Relaxed point defects in InPO4 (Cmcm)

Each is one defect in a periodic cell, named by the atoms that it adds and removes. Nearby atoms may have rearranged, and its site needn't be the most stable one. Unless it was free, the lattice is the bulk crystal's, which may come from another functional.

In in place of one O atom (In17O63P16, charge +2, atomic moments summing to 0.8 μB), loosely relaxed in r2SCAN+rVV10:
96
Lattice="10.6613 0 0 5.3306 -7.9566 -6.7763 5.3306 7.9566 -6.7763" pbc="T T T"
In 15.99 -0.009 -13.486
P 13.34 -1.159 -11.811
P 18.642 -1.159 -11.813
O 12.054 -0.255 -11.825
O 19.928 -0.256 -11.824
O 14.595 -0.228 -11.819
O 17.388 -0.227 -11.822
O 10.662 2.072 -10.774
O 13.349 -1.934 -10.513
O 18.633 -1.936 -10.517
O 15.991 2.049 -10.532
In 10.66 0.063 -10.156
In 15.991 0.021 -10.124
In 8.028 3.983 -10.128
In 13.294 3.982 -10.129
O 10.661 -2.015 -9.76
O 15.991 -2.045 -9.753
O 8.046 1.928 -9.758
O 13.277 1.927 -9.757
O 9.397 -3.743 -8.486
O 11.928 -3.741 -8.485
P 10.662 -2.808 -8.487
O 9.285 0.229 -8.466
O 12.035 0.23 -8.466
O 6.731 0.252 -8.457
O 14.59 0.251 -8.456
P 8.014 1.149 -8.462
P 13.307 1.149 -8.461
O 14.707 4.078 -8.482
O 17.282 4.084 -8.48
P 15.993 4.95 -8.465
O 14.777 -3.802 -8.403
O 17.209 -3.798 -8.403
P 15.993 -2.765 -8.444
O 9.398 4.229 -8.436
O 11.93 4.234 -8.434
P 10.662 5.15 -8.424
In 15.992 -5.642 -7.682
O 7.787 -5.958 -7.267
O 13.536 -5.96 -7.262
O 10.661 -2.076 -7.164
O 15.992 -1.988 -7.17
O 8.032 1.921 -7.162
O 13.288 1.921 -7.161
O 15.991 5.638 -7.107
O 10.659 5.919 -7.124
In 10.66 -0.005 -6.78
In 5.331 0.062 -6.76
In 8.168 -3.905 -6.737
In 13.154 -3.905 -6.735
In 8.024 3.955 -6.746
In 13.306 3.955 -6.747
In 5.33 7.615 -6.727
O 10.66 -5.893 -6.352
O 7.983 -1.88 -6.395
O 13.341 -1.879 -6.397
O 5.33 2.09 -6.386
O 7.99 6.005 -6.325
O 13.331 6.006 -6.328
O 10.659 1.988 -6.203
P 5.331 -4.951 -5.186
O 4.021 -4.095 -5.11
O 6.64 -4.095 -5.112
P 7.985 -1.128 -5.078
P 13.339 -1.128 -5.08
O 6.722 -0.213 -5.063
O 9.273 -0.238 -5.078
O 12.051 -0.236 -5.081
O 14.603 -0.214 -5.062
P 5.332 2.852 -5.083
O 4.062 3.763 -5.077
O 6.604 3.76 -5.078
P 10.66 -5.128 -5.039
O 9.396 -4.21 -5.036
O 11.924 -4.21 -5.036
O 9.393 3.718 -4.983
O 11.932 3.715 -4.985
P 10.662 2.81 -4.945
O 8.001 -1.936 -3.802
O 13.318 -1.935 -3.804
O 5.332 2.058 -3.795
O 10.661 2.038 -3.606
In 10.664 -0.127 -3.435
In 5.333 0.019 -3.379
In 2.721 3.975 -3.4
In 7.943 3.976 -3.399
O 2.691 1.925 -3.022
O 7.97 1.926 -3.017
O 10.66 -2.135 -2.918
O 5.33 -2.005 -2.93
O 1.451 0.154 -1.791
O 9.214 0.156 -1.789
P 2.679 1.124 -1.745
P 7.983 1.124 -1.742
O 3.978 0.308 -1.627
O 6.686 0.306 -1.624

In in place of one O atom (In17O63P16, charge +4, atomic moments summing to 0.7 μB), loosely relaxed in r2SCAN+rVV10:
96
Lattice="10.6613 0 0 5.3306 -7.9566 -6.7763 5.3306 7.9566 -6.7763" pbc="T T T"
P 13.418 -1.187 -11.858
P 18.653 -0.864 -11.858
O 12.138 -0.258 -11.857
O 14.677 -0.262 -11.861
O 17.352 -0.042 -11.858
O 19.855 0.312 -11.843
P 9.791 1.893 -11.845
O 13.393 -1.948 -10.553
O 18.79 -1.65 -10.584
O 10.61 1.918 -10.578
O 15.919 2.071 -10.538
In 18.641 -3.777 -10.223
In 15.998 0.004 -10.13
In 18.3 3.881 -10.09
In 11.04 -0.028 -10.013
In 13.447 3.886 -9.992
O 10.701 -2.029 -9.823
O 16.031 -2.043 -9.717
O 7.986 1.873 -9.749
O 13.23 1.851 -9.714
O 11.868 -3.834 -8.593
O 9.359 -3.659 -8.55
O 17.243 -3.768 -8.457
P 15.968 -2.862 -8.454
P 10.675 -2.823 -8.544
O 6.809 0.15 -8.458
O 9.373 0.22 -8.478
P 8.072 1.081 -8.456
O 9.351 4.225 -8.548
O 11.918 4.2 -8.495
P 10.633 5.089 -8.52
O 14.676 -3.711 -8.395
O 14.702 0.334 -8.394
P 15.996 5.165 -8.379
O 12.214 0.161 -8.262
P 13.395 1.188 -8.344
O 17.198 4.165 -8.333
O 14.692 4.308 -8.343
O 10.685 5.93 -7.27
O 7.852 -6.156 -7.247
O 13.321 -6.103 -7.183
O 10.789 -2.086 -7.225
O 16.038 -2.005 -7.154
O 8.038 1.879 -7.17
O 13.394 2.079 -7.144
O 16.036 5.998 -7.128
In 8.082 -4.116 -6.935
In 12.961 -4.105 -6.834
In 10.662 -0.019 -6.754
In 5.457 0.166 -6.797
In 8.058 3.936 -6.756
In 13.291 4.157 -6.71
O 10.581 -5.885 -6.402
O 7.996 -2.116 -6.37
O 10.748 2.023 -6.366
O 5.349 2.154 -6.372
O 8.062 6.013 -6.389
O 5.27 -6.021 -6.343
O 13.449 6.296 -6.347
O 13.582 -2.206 -6.226
P 10.498 -5.154 -5.08
O 14.254 -4.765 -5.069
O 9.115 -4.395 -5.083
O 11.653 -4.102 -5.079
In 5.117 -2.824 -5.132
P 8.039 -1.298 -5.1
O 4.053 -0.418 -5.055
O 6.74 -0.402 -5.104
O 9.292 -0.382 -5.1
O 12.121 -0.398 -5.113
P 10.713 2.816 -5.081
P 5.345 2.951 -5.086
O 9.421 3.695 -5.079
O 6.639 3.824 -5.082
O 11.929 3.824 -5.075
O 4.083 3.875 -5.08
P 13.381 -1.26 -5.031
O 7.982 -2.092 -3.813
O 13.445 -2.091 -3.76
O 10.745 2.006 -3.807
O 5.353 2.132 -3.815
In 10.659 -0.041 -3.441
In 5.507 0.144 -3.371
In 8.053 3.933 -3.409
O 5.354 -2.038 -3.064
O 8.027 1.877 -2.989
O 2.746 2.1 -3.029
O 10.719 -2.095 -2.949
O 1.594 0.128 -1.975
P 2.754 1.176 -1.86
O 4.081 0.365 -1.784
O 6.846 0.117 -1.706
O 9.414 0.252 -1.691
P 8.094 1.074 -1.707
In 0.466 0.034 -0.184
In 5.352 0.004 -0.037

In in place of one O atom (In17O63P16, charge -2, atomic moments summing to 0.8 μB), loosely relaxed in r2SCAN+rVV10:
96
Lattice="10.6613 0 0 5.3306 -7.9566 -6.7763 5.3306 7.9566 -6.7763" pbc="T T T"
In 10.664 -0.002 -13.521
P 13.327 -1.182 -11.871
O 12.065 -0.262 -11.86
O 14.59 -0.264 -11.875
P 18.664 -1.179 -11.846
O 17.4 -0.26 -11.842
O 19.939 -0.273 -11.836
O 13.299 -1.978 -10.587
O 18.662 -1.983 -10.568
O 16.073 1.986 -10.558
O 10.665 2.006 -10.539
In 15.966 -0.05 -10.143
In 10.719 -0.014 -10.145
In 18.529 3.974 -10.138
O 15.916 -2.137 -10.036
O 10.671 -2.073 -9.788
O 13.376 1.827 -9.735
O 7.986 1.952 -9.693
O 17.121 -3.91 -8.743
P 15.951 -2.917 -8.733
O 11.864 -3.876 -8.56
O 9.329 -3.709 -8.482
O 14.62 -3.713 -8.544
P 10.645 -2.887 -8.517
O 6.72 0.216 -8.47
O 9.276 0.209 -8.518
P 7.998 1.106 -8.455
O 14.664 4.256 -8.513
P 15.956 5.124 -8.467
O 12.057 0.18 -8.4
O 14.616 0.151 -8.416
P 13.344 1.073 -8.428
O 9.305 4.244 -8.417
O 17.196 4.16 -8.432
O 11.814 4.077 -8.254
P 10.632 5.06 -8.275
O 16.107 -2.017 -7.537
O 13.378 -6.036 -7.251
O 8.142 -6.041 -7.194
O 10.816 -2.134 -7.218
O 13.374 1.893 -7.163
O 15.97 5.904 -7.173
O 8.036 1.857 -7.141
O 10.603 5.861 -6.991
In 13.14 -4.023 -6.806
In 10.515 -0.107 -6.753
In 7.96 3.911 -6.765
In 13.347 3.939 -6.785
In 10.7 7.939 -6.779
In 7.892 -3.913 -6.717
In 5.393 -0.076 -6.71
O 8.347 -1.352 -6.415
O 5.319 2.025 -6.393
O 10.735 1.966 -6.363
O 7.963 5.97 -6.372
O 13.333 6.001 -6.368
O 5.396 -5.934 -6.327
O 10.802 -5.937 -6.347
O 13.51 -2.016 -6.349
In 5.844 -2.734 -5.163
P 10.668 -5.154 -5.054
O 14.218 -4.764 -5.087
O 9.38 -4.332 -5.056
P 13.372 -1.17 -5.095
O 12.013 -0.42 -5.116
O 14.497 -0.094 -5.091
O 6.895 0.208 -5.062
P 5.316 2.784 -5.09
P 10.702 2.79 -5.101
O 4.058 3.713 -5.09
O 6.587 3.705 -5.089
O 9.39 3.654 -5.115
O 11.945 3.739 -5.131
P 5.096 -5.141 -5.043
O 11.809 -4.093 -5.048
P 8.144 -0.747 -5.04
O 9.412 0.14 -4.882
O 13.477 -1.956 -3.796
O 8.038 -1.635 -3.824
O 5.306 2.021 -3.789
O 10.769 2.093 -3.763
In 7.904 -4.024 -3.462
In 5.414 -0.068 -3.451
In 7.987 3.913 -3.436
In 13.318 3.903 -3.416
In 10.821 0.041 -3.321
O 10.73 -2.039 -2.968
O 2.71 1.849 -2.997
O 8.031 1.87 -3.03
O 5.425 -2.045 -2.74
O 4.019 0.182 -1.718
O 6.767 0.199 -1.701
O 9.323 0.21 -1.698
P 2.76 1.11 -1.678
P 8.04 1.099 -1.735
O 1.476 0.196 -1.632

In in place of one P atom (In17O64P15, charge -2), relaxed in r2SCAN+rVV10:
96
Lattice="10.6613 0 0 5.3306 -7.9566 -6.7763 5.3306 7.9566 -6.7763" pbc="T T T"
P 13.322 -1.147 -11.859
P 18.661 -1.149 -11.86
O 14.604 -0.254 -11.859
O 17.378 -0.256 -11.86
O 12.057 -0.245 -11.858
O 19.925 -0.246 -11.862
O 13.323 -1.945 -10.572
O 18.665 -1.944 -10.571
O 15.985 2.026 -10.576
In 8.002 -3.983 -10.155
In 13.32 -3.984 -10.157
In 15.992 0.014 -10.151
In 10.657 -0.051 -10.099
O 10.649 1.922 -9.998
O 10.664 -2.086 -9.759
O 15.995 -2.03 -9.777
O 7.933 1.918 -9.709
O 13.374 1.922 -9.711
O 9.393 -3.756 -8.454
O 14.714 -3.722 -8.507
O 17.278 -3.717 -8.5
P 15.994 -2.831 -8.491
O 14.727 4.202 -8.48
O 17.273 4.213 -8.486
P 10.666 5.125 -8.454
P 15.997 5.114 -8.49
O 11.941 -3.75 -8.45
P 10.665 -2.849 -8.448
O 6.686 0.232 -8.432
O 9.188 0.153 -8.377
O 12.128 0.153 -8.38
O 14.629 0.233 -8.437
P 7.976 1.126 -8.43
P 13.339 1.126 -8.433
O 9.387 4.231 -8.439
O 11.951 4.242 -8.444
O 8.046 -6.036 -7.233
O 13.267 -6.04 -7.233
O 15.988 -2.059 -7.196
O 10.658 -2.037 -7.182
O 10.663 5.925 -7.167
O 15.995 5.884 -7.184
O 7.983 1.931 -7.144
O 13.335 1.928 -7.145
O 15.985 -6.019 -6.931
In 7.991 -3.966 -6.756
In 13.359 -3.973 -6.755
In 5.324 -0.026 -6.756
In 10.658 0.023 -6.775
In 7.997 3.973 -6.786
In 13.329 3.969 -6.785
O 10.655 -5.934 -6.367
O 8.054 -1.857 -6.393
O 13.259 -1.863 -6.392
O 5.327 2.039 -6.369
O 10.66 2.078 -6.374
O 7.992 6.012 -6.37
O 13.33 6.008 -6.37
In 5.343 -5.349 -5.072
P 10.667 -5.128 -5.085
O 9.443 -4.193 -5.086
O 11.913 -4.224 -5.086
O 6.843 -3.991 -5.077
O 14.513 -3.977 -5.079
P 8.022 -1.111 -5.084
P 13.292 -1.119 -5.083
O 6.72 -0.226 -5.084
O 9.273 -0.158 -5.086
O 12.041 -0.164 -5.084
O 14.593 -0.23 -5.083
P 5.33 2.828 -5.084
P 10.661 2.856 -5.081
O 4.061 3.743 -5.083
O 6.6 3.742 -5.085
O 9.387 3.765 -5.081
O 11.935 3.764 -5.081
O 8.057 -1.852 -3.772
O 13.258 -1.86 -3.773
O 5.331 2.041 -3.797
O 10.661 2.076 -3.789
In 2.688 -3.97 -3.41
In 8.005 -3.96 -3.408
In 5.325 -0.025 -3.411
In 10.656 0.019 -3.395
O 5.327 -2.058 -2.972
O 10.656 -2.039 -2.984
O 2.678 1.931 -3.023
O 7.983 1.929 -3.023
O 1.463 0.16 -1.789
O 9.191 0.155 -1.788
O 3.966 0.232 -1.732
O 6.688 0.23 -1.735
P 2.678 1.128 -1.736
P 7.977 1.125 -1.736
In 10.659 -0.037 -0.068
In 5.328 0.011 -0.016

In in place of one P atom (In17O64P15, charge -1, atomic moments summing to 0.8 μB), loosely relaxed in r2SCAN+rVV10:
96
Lattice="10.6613 0 0 5.3306 -7.9566 -6.7763 5.3306 7.9566 -6.7763" pbc="T T T"
P 13.319 -1.144 -11.858
P 18.666 -1.143 -11.859
O 12.04 -0.237 -11.857
O 14.592 -0.241 -11.858
O 17.393 -0.24 -11.86
O 19.945 -0.237 -11.859
O 13.308 -1.935 -10.568
O 18.679 -1.933 -10.569
O 15.986 2.041 -10.571
In 7.989 -3.983 -10.156
In 13.333 -3.985 -10.156
In 15.993 0.017 -10.164
In 10.661 -0.151 -10.096
O 10.658 1.875 -9.999
O 10.664 -2.172 -9.779
O 15.995 -2.025 -9.788
O 8.05 1.914 -9.75
O 13.264 1.919 -9.749
O 14.716 -3.705 -8.49
O 17.275 -3.701 -8.485
P 15.994 -2.807 -8.49
O 6.696 0.274 -8.47
O 14.623 0.276 -8.473
P 8.009 1.125 -8.457
P 13.309 1.127 -8.458
O 9.388 4.248 -8.455
O 14.721 4.158 -8.494
O 17.273 4.165 -8.497
O 11.946 4.258 -8.458
P 10.664 5.149 -8.455
P 15.995 5.061 -8.494
O 9.389 -3.798 -8.443
O 11.941 -3.794 -8.439
P 10.664 -2.898 -8.444
O 9.208 0.13 -8.4
O 12.112 0.13 -8.399
O 7.939 -6.04 -7.194
O 13.377 -6.043 -7.194
O 10.658 -2.055 -7.2
O 15.988 -2.014 -7.207
O 8.014 1.932 -7.176
O 13.308 1.931 -7.175
O 15.994 5.793 -7.164
O 10.662 5.93 -7.156
O 15.988 -6.076 -6.937
In 10.661 -7.941 -6.78
In 8.009 -3.938 -6.755
In 13.332 -3.941 -6.754
In 5.326 0.015 -6.77
In 10.658 0.007 -6.768
In 8.01 3.972 -6.784
In 13.316 3.971 -6.784
In 15.992 7.814 -6.849
O 10.655 -5.919 -6.368
O 8.04 -1.841 -6.392
O 13.275 -1.846 -6.39
O 5.329 2.067 -6.374
O 10.661 2.069 -6.375
O 7.978 6.021 -6.371
O 13.345 6.021 -6.371
In 5.339 -5.343 -5.08
P 10.665 -5.114 -5.083
O 9.44 -4.18 -5.084
O 11.906 -4.204 -5.084
O 6.843 -4.022 -5.08
O 14.501 -4.014 -5.079
P 8.009 -1.092 -5.084
P 13.305 -1.096 -5.083
O 6.717 -0.198 -5.084
O 9.273 -0.156 -5.086
O 12.04 -0.162 -5.084
O 14.595 -0.198 -5.083
P 10.662 2.844 -5.081
P 5.331 2.852 -5.084
O 4.053 3.755 -5.084
O 6.609 3.754 -5.085
O 9.388 3.758 -5.081
O 11.934 3.759 -5.081
O 8.043 -1.838 -3.775
O 13.274 -1.843 -3.774
O 5.332 2.069 -3.792
O 10.663 2.066 -3.788
In 8.016 -3.933 -3.41
In 13.325 -3.938 -3.41
In 5.325 0.017 -3.397
In 10.655 0.004 -3.401
O 10.657 -2.059 -2.966
O 5.327 -2.013 -2.961
O 2.651 1.934 -2.992
O 8.012 1.931 -2.992
O 1.449 0.135 -1.771
O 9.206 0.13 -1.768
O 3.961 0.272 -1.695
O 6.695 0.272 -1.698
P 2.649 1.127 -1.71
P 8.007 1.125 -1.71
